Relaxed structures: amorphous Hf50Sc35Al15 oxynitride with 50% N

A learned potential made each cell by melting and quenching, and DFT then relaxed it at 0 K.

A cell of the glass, with its volume free (Al6Hf20N28O28Sc14), relaxed in r2SCAN+rVV10:
96
Lattice="10.6397 0 0 0 10.6397 0 0 0 10.6397" pbc="T T T"
Sc 0.42 8.398 0.127
O 7.465 9.446 0.057
Hf 8.974 0.568 0.262
Hf 5.491 2.005 0.291
O 6.588 3.666 0.476
O 0.82 6.336 0.484
N 3.418 2.208 0.625
Hf 10.56 4.152 0.571
N 10.368 2.109 0.739
O 3.705 5.24 0.676
N 6.485 6.218 0.828
O 4.441 8.41 0.806
Hf 7.932 7.717 0.968
O 1.822 9.637 1.011
Al 7.387 4.762 1.57
O 9.09 5.238 1.557
O 9.823 8.062 1.792
Hf 5.613 9.804 1.811
Sc 4.465 6.714 1.876
Hf 2.71 3.485 2.056
N 5.964 1.213 2.166
N 8.878 0.366 2.253
N 0.821 4.397 2.441
Sc 0.849 6.621 2.575
Hf 0.189 1.282 2.673
N 7.071 8.558 2.651
Al 2.29 9.413 2.718
N 2.68 7.528 2.999
N 7.57 4.014 3.234
N 4.073 10.013 3.229
N 4.224 3.693 3.272
Hf 7.614 1.842 3.361
N 2.147 1.927 3.413
Sc 9.212 9.339 3.354
N 0.641 9.893 3.602
Hf 4.366 1.513 3.711
Hf 9.712 4.42 3.675
O 5.244 6.422 3.768
N 9.739 2.36 3.975
Hf 5.782 4.348 4.307
N 10.417 6.277 4.263
Sc 6.96 7.39 4.353
N 6.05 2.253 4.745
Hf 3.855 8.053 4.659
O 8.115 0.574 4.904
N 8.477 8.503 5.204
Hf 1.668 2.43 5.395
Al 0.932 9.771 5.44
O 7.784 5.817 5.516
O 5.744 8.499 5.58
O 3.625 1.647 5.784
O 0.037 3.719 5.826
N 2.695 9.34 5.847
Hf 9.671 7.035 5.88
Sc 9.352 1.814 6.022
N 0.626 0.859 6.113
Hf 7.239 9.937 6.151
N 3.71 6.853 6.288
N 5.465 4.529 6.356
Sc 5.64 2.434 6.79
Al 7.198 4.852 6.876
N 0.194 8.638 6.897
Hf 3.688 0.008 7.051
N 5.74 0.39 7.201
O 7.786 3.168 7.239
O 2.233 3.361 7.24
Sc 3.585 5.002 7.172
O 8.758 0.017 7.38
Sc 2.155 7.838 7.413
O 9.49 5.776 7.521
Hf 5.276 7.442 7.562
Sc 0.415 4.296 7.743
O 1.636 5.887 7.867
O 7.088 8.617 7.926
Hf 0.419 0.43 8.167
O 10.117 2.236 8.223
Sc 9.158 8.826 8.298
O 4.204 8.972 8.262
O 6.952 5.696 8.47
N 2.439 0.575 8.656
N 4.239 6.203 8.804
Al 8.47 2.709 8.853
N 4.739 3.19 8.978
Al 8.634 5.848 9.038
Sc 6.489 10.36 9.064
Hf 2.848 2.546 9.363
O 2.002 8.079 9.472
O 9.11 4.247 9.596
N 10.167 9.966 9.682
N 7.474 1.472 9.77
O 1.461 4.048 9.789
O 9.1 7.326 9.808
Sc 2.343 6.045 9.858
Hf 5.406 5.044 9.967
Sc 3.266 9.568 10.192
O 5.05 0.04 10.428

A cell of the glass, with its volume free (Al6Hf20N28O28Sc14), relaxed in r2SCAN+rVV10:
96
Lattice="10.6782 0 0 0 10.6782 0 0 0 10.6782" pbc="T T T"
O 3.4 3.155 0.087
N 0.458 10.026 0.231
Al 7.143 10.548 0.223
Sc 4.98 1.973 0.43
N 4.067 8.853 0.39
Hf 10.027 1.296 0.745
O 6.219 6.227 0.792
Hf 7.099 4.262 1.024
Hf 3.899 6.807 1.011
N 1.851 7.255 1.023
O 8.516 2.774 1.123
O 8.659 10.427 1.128
Sc 1.941 2.668 1.453
Sc 10.552 6.462 1.547
Hf 1.951 9.358 1.459
O 6.122 0.375 1.584
O 8.864 7.882 1.739
N 3.239 0.589 1.877
O 0.581 4.566 1.901
N 5.76 3.062 2.109
Al 7.289 7.023 2.061
Hf 4.853 9.542 2.231
N 8.085 5.381 2.535
N 0.027 1.803 2.691
Sc 9.618 3.608 2.736
N 3.65 5.684 2.739
N 5.925 7.946 2.9
O 0.604 9.528 3.036
Sc 9.268 9.502 2.988
Hf 6.681 1.631 3.441
Hf 4.495 3.952 3.433
Sc 1.656 5.21 3.528
O 0.237 6.672 3.532
N 3.205 8.779 3.486
N 2.597 2.984 3.636
O 7.939 0.042 3.847
Hf 3.587 1.031 3.847
Al 7.343 4.826 4.104
O 5.366 10.572 4.071
N 7.974 3.073 4.184
Hf 4.177 7.054 4.258
Al 1.662 9.334 4.464
Hf 0.843 2.084 4.602
O 8.494 8.251 4.566
N 5.105 2.301 4.684
N 5.635 5.145 4.812
N 0.089 4.078 4.884
Hf 6.824 9.339 4.934
N 2.152 0.383 5.167
O 2.543 6.145 5.179
Sc 9.908 6.848 5.16
O 8.234 5.455 5.545
O 5.508 7.885 5.642
O 0.591 8.613 5.647
O 9.908 1.56 5.932
Hf 9.068 3.412 5.893
Hf 5.278 3.469 6.43
Hf 6.499 6.304 6.527
Hf 1.63 4.817 6.631
O 1.605 2.688 6.695
N 7.246 10.166 6.81
O 3.584 4.544 6.885
Hf 2.735 1.007 7.114
O 7.071 2.375 7.118
N 0.149 6.348 7.075
Al 0.498 8.138 7.335
Sc 9.184 0.379 7.404
Hf 5.825 0.741 7.827
N 4.293 2.208 7.772
N 5.919 4.874 7.813
O 9.44 3.767 7.9
N 7.972 6.769 7.913
O 4.132 10.21 7.862
O 5.675 7.741 8.246
Sc 7.607 8.68 8.227
N 9.889 9.271 8.284
O 1.257 0.686 8.36
N 1.923 8.415 8.547
Hf 9.499 5.73 8.626
Sc 0.472 2.668 8.727
N 1.669 4.586 8.739
Sc 7.659 2.935 9.025
Hf 3.751 4.226 9.001
Hf 3.956 8.478 9.011
O 9.232 1.469 9.121
Al 0.84 9.858 9.147
Sc 6.317 6.074 9.397
N 6.458 1.027 9.667
N 3.873 6.245 9.713
Sc 1.593 6.537 9.655
O 8.069 4.806 9.925
O 5.85 3.639 10.134
N 10.246 6.807 10.172
O 7.395 8.953 10.17
N 0.722 2.416 10.611
Sc 9.44 8.723 10.562

A cell of the glass, with its volume free (Al6Hf20N28O28Sc14), relaxed in r2SCAN+rVV10:
96
Lattice="10.7351 0 0 0 10.7351 0 0 0 10.7351" pbc="T T T"
O 4.409 3.537 0.236
Hf 0.05 5.626 0.19
Sc 5.381 7.897 0.262
Hf 8.845 2.13 0.377
N 5.572 0.868 0.501
N 7.314 3.426 0.465
Sc 3.024 5.079 0.461
N 2.647 1.125 0.645
Sc 9.772 9.595 0.569
N 1.199 4.059 0.878
N 3.719 9.212 1.069
O 0.96 9.713 1.201
Hf 7.438 5.331 1.257
O 0.713 7.098 1.444
Al 4.148 0.287 1.567
Hf 5.733 2.713 1.626
N 9.366 5.219 1.792
N 10.102 1.65 1.907
O 8.979 8.43 1.867
O 3.189 6.328 2.091
N 6.346 7.395 2.108
Hf 2.272 8.324 2.332
Sc 1.383 0.782 2.37
Sc 0.174 3.67 2.622
N 5.888 4.602 2.599
Al 7.548 8.542 2.901
N 4.5 1.483 3.027
Sc 10.004 6.879 2.989
Hf 4.958 6.407 3.146
O 7.184 2.336 3.281
O 1.726 2.522 3.363
Sc 8.879 1.154 3.553
N 2.244 10.068 3.648
N 7.28 10.198 3.624
O 0.748 7.929 4.028
N 0.168 5.184 4.116
O 8.43 7.746 4.308
Hf 5.925 0.781 4.373
Hf 6.689 4.096 4.429
N 3.587 7.551 4.387
Hf 3.308 2.706 4.505
O 10.021 10.486 4.485
Hf 1.851 6.155 4.69
Al 0.774 9.621 4.71
O 9.8 2.565 4.769
N 3.321 4.683 4.97
N 6.02 5.999 4.958
O 5.518 2.778 5.419
Al 10.023 4.224 5.361
O 8.342 4.815 5.369
Hf 3.37 9.333 5.501
Sc 8.332 9.677 5.519
O 7.696 1.088 5.713
N 4.748 0.043 5.922
Hf 7.744 6.762 6.005
Hf 4.389 6.379 6.11
O 2.384 2.303 6.21
N 1.479 9.834 6.438
O 6.944 8.636 6.504
Sc 9.537 1.627 6.573
N 1.865 6.327 6.678
N 10.631 4.068 7.115
N 9.411 7.467 7.146
Hf 6.471 2.049 7.225
N 4.062 8.14 7.164
O 9.35 10.497 7.159
Sc 2.343 4.09 7.251
Sc 2.313 0.783 7.556
O 8.263 2.788 7.733
O 6.759 6.195 7.742
Sc 5.545 9.524 7.708
O 4.008 5.252 7.753
Hf 0.1 6.061 7.775
Hf 0.078 9.453 8.049
O 5.431 3.23 8.443
Al 9.385 3.894 8.542
N 6.131 0.696 8.561
Hf 2.919 6.987 8.627
O 2.663 2.622 8.793
O 3.637 0.008 8.888
Hf 8.062 7.377 8.993
N 0.842 0.358 9.064
Sc 5.567 5.161 9.135
O 1.648 8.474 9.141
N 9.349 5.581 9.313
N 1.505 5.624 9.353
Hf 4.505 1.801 9.639
O 9.64 8.567 9.639
N 6.563 8.864 9.587
O 10.075 2.814 9.747
N 4.208 6.455 10.115
Al 6.717 10.626 10.101
Sc 1.33 2.356 10.279
O 6.885 6.296 10.347
Hf 2.301 10.042 10.322
O 8.359 0.253 10.682

A cell of the glass, with its volume free (Al6Hf20N28O28Sc14), relaxed in r2SCAN+rVV10:
96
Lattice="10.7299 0 0 0 10.7299 0 0 0 10.7299" pbc="T T T"
Sc 4.998 1.841 0.097
Hf 10.631 5.757 0.112
Hf 1.975 7.983 0.199
O 3.718 6.503 0.344
N 6.523 8.106 0.45
N 9.098 9.724 0.515
O 3.875 3.692 0.56
O 0.72 1.851 0.926
Hf 6.973 10.042 1.085
O 8.887 2.174 1.23
N 1.277 4.602 1.247
Hf 7.816 6.652 1.28
O 0.372 7.602 1.29
O 9.077 4.868 1.371
Hf 2.118 0.314 1.548
O 6.211 1.238 1.562
Sc 4.892 7.716 1.699
O 3.016 9.089 1.715
Hf 3.106 5.076 1.905
Sc 10.434 3.392 2.443
N 6.131 6.173 2.363
Hf 9.859 9.096 2.405
O 5.608 9.462 2.546
O 0.53 10.548 2.809
N 3.464 1.021 2.902
Sc 7.585 1.669 2.948
N 8.667 7.44 3.006
N 8.406 10.491 3.019
N 3.17 6.762 3.139
O 3.485 3.997 3.586
Sc 2.431 8.571 3.604
Al 4.843 10.714 3.586
N 9.168 2.541 3.901
Al 2.961 2.344 4.036
O 0.05 4.843 4.045
O 1.16 2.505 4.201
Hf 6.866 6.838 4.151
O 0.51 8.181 4.181
O 6.287 0.734 4.356
Sc 10.036 6.596 4.5
Hf 10.234 0.798 4.602
Al 7.482 10.137 4.622
Hf 3.481 5.755 4.926
N 3.891 9.644 4.865
O 8.159 5.686 5.166
Al 0.967 3.939 5.289
N 6.695 8.593 5.267
O 1.182 10.614 5.397
N 5.316 6.308 5.523
Sc 8.965 3.747 5.578
O 3.362 1.774 5.717
N 9.083 10.134 5.665
Al 2.859 0.093 5.844
N 2.512 4.404 6.107
N 2.664 7.241 6.242
Hf 4.76 8.351 6.197
Sc 0.989 8.691 6.235
O 9.783 1.885 6.385
Sc 8.513 8.344 6.545
N 10.333 7.282 6.735
N 10.673 4.436 6.797
Hf 6.417 5.464 7.039
N 7.861 4.009 7.337
O 6.873 0.741 7.422
O 2.636 9.981 7.414
Hf 3.366 2.987 7.489
Sc 8.848 0.329 7.597
Hf 1.667 5.831 7.559
O 7.722 6.828 7.603
O 5.159 4.025 7.668
Sc 9.361 5.711 8.036
O 5.401 9.077 7.954
Hf 10.434 2.709 8.148
Hf 6.641 2.595 8.263
Al 5.577 0.03 8.421
O 8.418 9.186 8.382
N 4.591 1.589 8.524
N 1.674 2.296 8.478
N 10.619 0.314 8.721
O 5.569 6.402 8.706
N 2.843 4.654 8.882
Hf 1.963 0.308 8.978
N 8.63 1.918 9.249
Sc 6.896 7.931 9.186
N 0.985 6.943 9.388
N 10.161 4.222 9.567
Sc 10.011 8.603 9.611
Hf 4.613 5.001 9.763
N 6.338 3.569 10.127
N 8.861 6.816 10.06
O 6.097 10.717 10.107
Sc 1.983 3.205 10.442
Hf 8.359 3.5 10.575
N 1.259 9.821 10.553
Hf 9.928 0.781 10.682
O 3.014 1.201 10.664

A cell of the glass, with its volume free (Al6Hf20N28O28Sc14), relaxed in r2SCAN+rVV10:
96
Lattice="10.6559 0 0 0 10.6559 0 0 0 10.6559" pbc="T T T"
O 8.455 4.438 0.021
Hf 5.094 8.975 0.17
O 4.27 0.339 0.402
Sc 10.419 1.01 0.529
Hf 1.858 3.956 0.462
Al 2.584 10.483 0.621
N 7.991 7.086 0.692
O 0.221 7.645 0.67
Hf 4.716 2.421 0.799
O 5.81 4.213 0.769
Sc 7.611 2.889 1.024
Sc 9.656 5.74 1.13
N 2.95 8.667 1.078
N 2.441 5.815 1.439
O 5.248 7.276 1.354
O 6.372 9.631 1.624
N 9.519 9.608 1.651
N 1.313 0.391 1.81
N 9.093 1.814 1.963
N 3.205 3.023 1.969
N 0.349 3.918 2.029
Hf 6.354 5.689 2.017
Sc 0.797 8.9 2.232
Hf 8.018 8.356 2.351
O 6.182 1.911 2.48
Hf 3.575 7.185 2.504
N 7.877 4.403 2.828
O 9.612 6.981 2.932
Al 6.291 0.156 2.987
Sc 1.783 2.048 3.144
Sc 1.11 5.372 3.226
Hf 9.531 0.245 3.266
N 4.903 5.364 3.388
Hf 9.633 3.28 3.512
Al 3.772 3.947 3.524
O 1.678 7.384 3.539
O 6.994 7.141 3.699
N 7.79 10.052 3.878
Hf 6.593 3.371 4.166
O 5.051 10.579 4.167
N 2.191 4.052 4.309
N 0.291 9.648 4.307
O 4.153 7.893 4.368
N 10.647 1.72 4.532
Sc 8.627 6.046 4.498
O 4.684 2.862 4.685
N 10.294 4.899 4.72
O 2.644 0.952 4.81
Sc 5.477 6.526 5.16
Hf 0.708 7.902 5.206
Al 1.071 0.348 5.278
N 8.027 2.624 5.318
O 6.871 5.024 5.485
Hf 4.273 9.529 5.571
Hf 7.868 9.176 5.729
N 9.282 7.654 5.811
Al 3.721 1.964 5.878
Hf 1.174 4.284 6.067
N 5.978 8.525 6.398
N 2.257 8.754 6.395
Sc 9.523 1.705 6.56
O 1.141 6.259 6.699
O 4.392 5.802 6.775
O 4.109 0.521 6.979
N 2.765 3.08 6.974
O 8.414 10.577 6.977
O 0.808 0.517 7.073
Hf 7.336 3.669 7.105
N 0.15 3.187 7.419
Hf 2.933 6.826 7.585
Sc 9.588 6.842 7.639
N 5.625 2.812 7.733
N 8.401 5.242 8.073
Sc 4.043 4.113 8.182
Al 6.356 8.494 8.23
Hf 1.457 9.491 8.163
N 8.47 2.396 8.29
Hf 1.648 2.057 8.421
O 8.08 7.928 8.628
O 0.148 8.143 8.722
Hf 4.907 1.207 8.792
Sc 7.83 0.592 8.934
O 2.875 8.29 9.047
Hf 9.764 3.82 9.098
N 2.701 5.52 9.101
N 5.988 10.041 9.113
O 5.613 7.355 9.37
O 1.972 0.186 9.576
Sc 7.283 6.132 9.63
N 3.507 2.652 9.732
O 9.491 10.54 9.742
N 0.556 2.623 10.089
O 0.281 5.39 10.18
O 6.462 1.783 10.286
Sc 9.387 8.615 10.303
Hf 1.91 6.939 10.46

A cell of the glass, with its volume free (Al6Hf20N28O28Sc14), relaxed in r2SCAN+rVV10:
96
Lattice="10.616 0 0 0 10.616 0 0 0 10.616" pbc="T T T"
N 7.78 5.281 0.326
Sc 7.649 9.838 0.356
O 3.198 1.512 0.469
O 0.657 7.114 0.719
Al 0.286 3.993 0.836
N 0.983 10.379 0.773
N 9.94 2.49 0.949
Hf 5.851 4.138 0.909
Sc 4.759 0.276 1.05
N 4.944 6.111 0.989
O 3.928 9.017 1.04
O 2.013 4.075 1.102
Hf 10.557 8.851 1.615
Hf 6.784 6.939 1.666
Al 0.233 1.102 1.777
O 6.8 2.599 1.9
N 8.572 8.01 1.949
Al 2.916 2.556 1.974
O 6.665 10.579 1.968
Sc 8.469 3.601 2.218
O 4.286 3.753 2.247
Sc 1.478 6.086 2.24
O 10.239 4.935 2.387
Al 4.074 8.332 2.638
N 4.273 1.17 2.918
N 9.676 10.6 2.862
N 6.915 5.216 2.975
O 3.172 6.845 2.995
N 1.417 1.813 3.112
Sc 4.696 5.462 3.269
N 0.517 7.694 3.282
N 5.759 7.999 3.252
Sc 7.845 9.446 3.353
Hf 6.158 1.456 3.46
Sc 9.293 6.917 3.598
O 3.273 9.18 3.995
N 8.855 2.879 4.202
Hf 2.949 0.698 4.438
Hf 10.287 1.146 4.442
O 1.578 5.362 4.365
Hf 10.411 4.231 4.519
Sc 2.001 7.658 4.673
O 6.606 10.388 4.681
Sc 7.174 5.064 5.04
N 8.641 8.41 5.026
O 6.144 2.602 5.096
O 4.319 4.829 5.117
Hf 5.189 8.573 5.294
N 9.28 5.641 5.443
O 1.191 0.333 5.543
O 6.198 6.686 5.607
N 3.149 2.333 5.701
Hf 2.486 4.336 5.929
O 4.177 10.371 6.011
O 9.068 0.864 6.086
N 0.581 3.208 6.057
N 3.615 7.373 6.284
Hf 7.851 2.459 6.407
O 0.869 8.061 6.423
Sc 7.73 10.001 6.381
Hf 9.601 7.459 6.5
Hf 4.84 2.662 6.869
N 6.501 4.249 6.916
Hf 4.962 5.79 6.999
Hf 1.605 1.609 7.144
N 6.141 8.899 7.209
N 6.439 1.24 7.409
O 1.41 5.624 7.442
N 3.696 4.234 7.671
O 8.915 8.964 7.724
Sc 10.371 4.477 7.802
Hf 2.348 7.634 7.79
Hf 4.818 10.303 7.946
O 3.41 1.279 8.19
N 8.735 3.196 8.164
O 8.843 6.356 8.349
N 0.604 0.332 8.572
O 1.091 2.97 8.634
Sc 7.216 7.834 8.578
O 5.887 6.299 8.732
Hf 7.31 4.54 8.855
N 3.316 9.135 8.941
Al 9.722 9.957 8.975
Al 6.87 1.504 9.224
O 3.115 6.439 9.248
Sc 2.297 4.587 9.274
Sc 9.928 2.041 9.517
N 8.456 0.557 9.589
N 6.13 3.162 9.75
Hf 2.222 0.113 9.853
O 5.743 0.255 9.89
N 0.066 4.93 9.889
Hf 4.554 7.54 10.237
O 9.498 8.671 10.209
Hf 9.48 6.455 10.406
N 6.532 8.216 10.439
